Relaxed structures: PdBi with Pt on 2 of 10 Pd sites

The cell and atoms relaxed within their starting symmetry. The learned potential PET-MAD chose the sites of any additives.

The crystal (Bi10Pd8Pt2), relaxed in r2SCAN:
{"group": "P-1", "cell": {"a": 7.135, "b": 7.426, "c": 9.366, "alpha": 113.34, "beta": 94.27, "gamma": 90.02}, "sites": [["Bi", "2i", 0.0469, 0.9847, 0.3017], ["Bi", "2i", 0.1508, 0.6166, 0.8996], ["Bi", "2i", 0.2473, 0.585, 0.5023], ["Bi", "2i", 0.3493, 0.2175, 0.1005], ["Bi", "2i", 0.4492, 0.1837, 0.7008], ["Pd", "1a", 0, 0, 0], ["Pd", "1e", 0.5, 0.5, 0], ["Pd", "2i", 0.2008, 0.5979, 0.1999], ["Pd", "2i", 0.3014, 0.9014, 0.801], ["Pd", "2i", 0.401, 0.1991, 0.3997], ["Pt", "2i", 0.1006, 0.3004, 0.6002]]}
